Relaxed structures: I41/amd HfSiO4(110) on Fm-3m BaS(100)

3 cells of HfSiO4(110) on 4 of BaS(100), with [1-10] along [011]; the film is strained by +1.0% and −2.6% in the plane and +1.3% along its normal. The learned potential PET-MAD placed the film on the substrate, for up to three pairs of terminations. DFT then relaxed up to 6 Å on each side of the interface, with the rest of the substrate held and the rest of the film rigid, and the same atoms of each slab alone.

The interface (24 Ba, 24 Hf, 96 O, 24 S and 24 Si atoms), relaxed in r2SCAN+rVV10:
192
Lattice="-9.034 0 0 -4.517 -9.034 0 0 0 50.4" pbc="T T F"
S -13.549 -9.032 6.62
S -9.032 -9.032 6.62
Ba -11.289 -6.775 6.614
Ba -6.772 -6.775 6.614
S -9.032 -4.515 6.62
S -4.515 -4.515 6.62
Ba -6.772 -2.258 6.614
Ba -2.255 -2.258 6.614
S -11.291 -6.77 9.746
S -6.774 -6.77 9.746
S -6.774 -2.253 9.746
S -2.257 -2.253 9.746
Ba -13.547 -9.03 9.755
Ba -9.03 -9.03 9.755
Ba -9.03 -4.513 9.755
Ba -4.513 -4.513 9.755
Ba -11.293 -6.775 12.963
Ba -6.775 -6.775 12.963
S -9.034 -4.517 12.963
S -4.517 -4.517 12.963
Ba -6.775 -2.259 12.963
Ba -2.258 -2.259 12.963
S -4.517 0 12.963
S 0 0 12.963
S -11.293 -6.775 16.157
S -6.775 -6.775 16.157
Ba -9.034 -4.517 16.157
Ba -4.517 -4.517 16.157
S -6.775 -2.259 16.157
S -2.258 -2.259 16.157
Ba -4.517 0 16.157
Ba 0 0 16.157
S -9.084 -9.018 19.341
S -8.983 -0.016 19.341
Ba -11.31 -6.753 19.39
Ba -6.759 -6.787 19.359
S -9.032 -4.516 19.41
S -4.518 -4.516 19.385
Ba -6.757 -2.279 19.387
Ba -2.273 -2.247 19.358
S -6.74 -6.856 22.433
S -2.29 -2.177 22.427
Ba -9.053 -8.985 22.489
Ba -9.031 -4.517 22.538
Ba -9.013 -0.048 22.49
Ba -4.516 -4.514 22.643
S -11.326 -6.72 22.762
S -6.739 -2.31 22.78
O -9.57 -8.81 25.281
O -8.439 -6.154 25.349
O -8.499 -0.193 25.281
O -5.151 -5.756 25.362
O -3.884 -3.248 25.366
O -9.636 -2.846 25.351
Si -9.022 -7.493 26.117
Si -9.049 -1.509 26.118
Si -4.519 -4.503 26.199
Hf -4.519 -7.492 26.326
Hf -4.52 -1.512 26.327
Hf -9.036 -4.5 26.412
O -8.102 -8.496 27.096
O -9.968 -6.526 27.104
O -3.599 -5.521 27.137
O -5.438 -3.484 27.136
O -8.102 -2.476 27.105
O -0.934 -0.507 27.098
O -12.167 -7.948 27.757
O -5.902 -7.089 27.776
O -7.63 -4.915 27.813
O -10.441 -4.088 27.814
O -3.135 -1.913 27.776
O -5.905 -1.055 27.757
Si -11.295 -9.019 28.62
Hf -6.777 -9.018 28.61
Hf -11.29 -6.02 28.631
Si -6.763 -6.011 28.648
Hf -6.781 -2.983 28.631
Si -2.276 -2.992 28.649
O -10.467 -7.942 29.498
O -7.604 -7.088 29.506
O -5.933 -4.932 29.513
O -3.106 -4.072 29.512
O -1.435 -1.915 29.507
O -7.606 -1.062 29.497
O -5.349 -8.597 30.106
O -3.683 -6.432 30.111
O -9.867 -5.589 30.114
O -8.205 -3.414 30.113
O -5.355 -2.57 30.112
O -3.689 -0.405 30.106
Hf -9.036 -7.514 30.98
Si -4.518 -7.513 30.985
Si -9.035 -4.501 30.985
Hf -4.519 -4.503 30.98
Hf -9.036 -1.491 30.98
Si -4.518 -1.49 30.985
O -12.697 -8.582 31.851
O -5.372 -6.445 31.853
O -8.18 -5.571 31.851
O -9.889 -3.433 31.853
O -3.663 -2.559 31.851
O -5.372 -0.422 31.853
O -7.632 -7.95 32.461
O -10.439 -7.075 32.463
O -3.115 -4.938 32.461
O -5.922 -4.064 32.463
O -7.632 -1.927 32.461
O -1.405 -1.053 32.463
Hf -11.293 -9.016 33.333
Si -6.778 -9.018 33.328
Si -11.295 -6.006 33.328
Hf -6.776 -6.005 33.333
Si -6.778 -2.995 33.328
Hf -2.259 -2.994 33.333
O -5.943 -7.945 34.206
O -12.131 -7.08 34.204
O -10.46 -4.934 34.206
O -7.614 -4.069 34.204
O -5.943 -1.923 34.206
O -3.097 -1.057 34.204
O -9.871 -8.586 34.804
O -8.2 -6.44 34.802
O -5.354 -5.574 34.804
O -3.683 -3.429 34.802
O -9.871 -2.563 34.804
O -8.2 -0.418 34.802
Si -9.035 -7.513 35.68
Hf -4.519 -7.514 35.675
Hf -9.036 -4.503 35.675
Si -4.518 -4.501 35.68
Si -9.035 -1.49 35.68
Hf -4.519 -1.491 35.675
O -8.18 -8.582 36.545
O -9.889 -6.445 36.548
O -3.663 -5.571 36.545
O -5.372 -3.433 36.548
O -8.18 -2.559 36.545
O -0.855 -0.422 36.548
O -12.149 -7.95 37.156
O -5.922 -7.075 37.158
O -7.632 -4.938 37.156
O -10.439 -4.064 37.158
O -3.115 -1.927 37.156
O -5.922 -1.053 37.158
Si -11.295 -9.018 38.023
Hf -6.776 -9.016 38.028
Hf -11.293 -6.005 38.028
Si -6.778 -6.006 38.023
Hf -6.776 -2.994 38.028
Si -2.261 -2.995 38.023
O -10.467 -7.933 38.898
O -7.608 -7.092 38.896
O -5.95 -4.921 38.898
O -3.091 -4.081 38.896
O -1.433 -1.91 38.898
O -7.608 -1.069 38.896
O -5.35 -8.594 39.503
O -3.687 -6.429 39.502
O -9.867 -5.583 39.503
O -8.204 -3.418 39.502
O -5.35 -2.572 39.503
O -3.687 -0.407 39.502
Hf -9.036 -7.513 40.391
Si -4.518 -7.512 40.364
Si -9.035 -4.5 40.364
Hf -4.519 -4.502 40.391
Hf -9.036 -1.491 40.391
Si -4.518 -1.489 40.364
O -12.683 -8.592 41.218
O -5.388 -6.432 41.218
O -8.166 -5.581 41.218
O -9.905 -3.42 41.218
O -3.65 -2.569 41.218
O -5.388 -0.409 41.218
O -7.722 -8.029 41.913
O -10.353 -6.996 41.911
O -3.205 -5.018 41.913
O -5.836 -3.985 41.911
O -7.722 -2.007 41.913
O -1.319 -0.974 41.911
Hf -11.294 -9.018 42.641
Hf -6.777 -6.007 42.641
Hf -2.26 -2.996 42.641
Si -6.777 -9.018 42.885
Si -11.294 -6.006 42.885
Si -6.777 -2.995 42.885
O -6.188 -7.703 43.678
O -11.883 -7.322 43.678
O -10.705 -4.691 43.678
O -7.366 -4.31 43.678
O -6.188 -1.68 43.678
O -2.849 -1.299 43.678

The strained slab of I41/amd HfSiO4(110) alone (24 Hf, 96 O and 24 Si atoms), relaxed in r2SCAN+rVV10:
144
Lattice="-9.034 0 0 -4.517 -9.034 0 0 0 32" pbc="T T F"
O -9.639 -8.825 6.841
O -8.428 -6.2 6.842
O -5.122 -5.814 6.841
O -3.911 -3.189 6.842
O -9.639 -2.803 6.841
O -8.428 -0.178 6.842
Si -9.034 -7.513 7.626
Si -4.517 -4.501 7.626
Si -9.034 -1.49 7.626
Hf -4.517 -7.513 7.861
Hf -9.034 -4.502 7.861
Hf -4.517 -1.49 7.861
O -8.091 -8.506 8.593
O -9.978 -6.519 8.592
O -3.575 -5.495 8.593
O -5.461 -3.508 8.592
O -8.091 -2.483 8.593
O -0.944 -0.497 8.592
O -12.161 -7.935 9.289
O -5.907 -7.091 9.289
O -7.644 -4.923 9.289
O -10.424 -4.079 9.289
O -3.127 -1.912 9.289
O -5.907 -1.068 9.289
Si -11.293 -9.019 10.141
Hf -6.775 -9.018 10.12
Hf -11.293 -6.007 10.12
Si -6.776 -6.007 10.141
Hf -6.775 -2.995 10.12
Si -2.259 -2.996 10.141
O -10.457 -7.939 11.002
O -7.613 -7.087 11.002
O -5.94 -4.928 11.002
O -3.096 -4.075 11.002
O -1.423 -1.917 11.002
O -7.613 -1.064 11.002
O -5.349 -8.597 11.607
O -3.686 -6.427 11.606
O -9.866 -5.586 11.607
O -8.203 -3.416 11.606
O -5.349 -2.574 11.607
O -3.686 -0.404 11.606
Hf -9.034 -7.514 12.477
Si -4.517 -7.512 12.482
Si -9.034 -4.501 12.482
Hf -4.517 -4.502 12.477
Hf -9.034 -1.491 12.477
Si -4.517 -1.49 12.482
O -12.696 -8.582 13.348
O -8.179 -5.57 13.348
O -3.662 -2.559 13.348
O -5.371 -6.444 13.351
O -9.888 -3.433 13.351
O -5.371 -0.422 13.351
O -7.63 -7.949 13.957
O -10.437 -7.075 13.96
O -3.113 -4.938 13.957
O -5.92 -4.064 13.96
O -7.63 -1.927 13.957
O -1.403 -1.052 13.96
Hf -11.292 -9.016 14.83
Si -6.777 -9.017 14.825
Si -11.293 -6.006 14.825
Hf -6.775 -6.004 14.83
Si -6.777 -2.995 14.825
Hf -2.258 -2.993 14.83
O -5.942 -7.945 15.704
O -12.13 -7.08 15.701
O -10.459 -4.934 15.704
O -7.613 -4.068 15.701
O -5.942 -1.922 15.704
O -3.096 -1.057 15.701
O -9.87 -8.585 16.301
O -8.199 -6.44 16.299
O -5.353 -5.574 16.301
O -3.682 -3.429 16.299
O -9.87 -2.562 16.301
O -8.199 -0.417 16.299
Si -9.034 -7.512 17.177
Hf -4.517 -7.514 17.172
Hf -9.034 -4.502 17.172
Si -4.517 -4.501 17.177
Si -9.034 -1.49 17.177
Hf -4.517 -1.491 17.172
O -8.179 -8.582 18.043
O -9.888 -6.444 18.046
O -3.662 -5.57 18.043
O -5.371 -3.433 18.046
O -8.179 -2.559 18.043
O -0.854 -0.422 18.046
O -12.147 -7.949 18.652
O -5.92 -7.075 18.655
O -7.63 -4.938 18.652
O -10.437 -4.064 18.655
O -3.113 -1.927 18.652
O -5.92 -1.052 18.655
Si -11.293 -9.017 19.52
Hf -6.775 -9.016 19.525
Hf -11.292 -6.004 19.525
Si -6.777 -6.006 19.52
Hf -6.775 -2.993 19.525
Si -2.26 -2.995 19.52
O -10.465 -7.932 20.395
O -7.607 -7.092 20.393
O -5.948 -4.921 20.395
O -3.09 -4.08 20.393
O -1.431 -1.91 20.395
O -7.607 -1.069 20.393
O -5.348 -8.594 21
O -3.686 -6.429 20.999
O -9.865 -5.582 21
O -8.203 -3.418 20.999
O -5.348 -2.571 21
O -3.686 -0.406 20.999
Hf -9.035 -7.513 21.888
Si -4.517 -7.511 21.861
Si -9.034 -4.5 21.861
Hf -4.518 -4.502 21.888
Hf -9.035 -1.49 21.888
Si -4.517 -1.489 21.861
O -12.682 -8.592 22.715
O -5.386 -6.431 22.715
O -8.165 -5.58 22.715
O -9.903 -3.42 22.715
O -3.648 -2.569 22.715
O -5.386 -0.408 22.715
O -7.72 -8.029 23.41
O -10.352 -6.996 23.409
O -3.203 -5.018 23.41
O -5.835 -3.985 23.409
O -7.72 -2.006 23.41
O -1.318 -0.973 23.409
Hf -11.293 -9.018 24.138
Hf -6.776 -6.007 24.138
Hf -2.259 -2.995 24.138
Si -6.776 -9.018 24.382
Si -11.293 -6.006 24.382
Si -6.776 -2.995 24.382
O -6.186 -7.702 25.175
O -11.882 -7.321 25.175
O -10.704 -4.691 25.175
O -7.364 -4.31 25.175
O -6.186 -1.68 25.175
O -2.847 -1.299 25.175
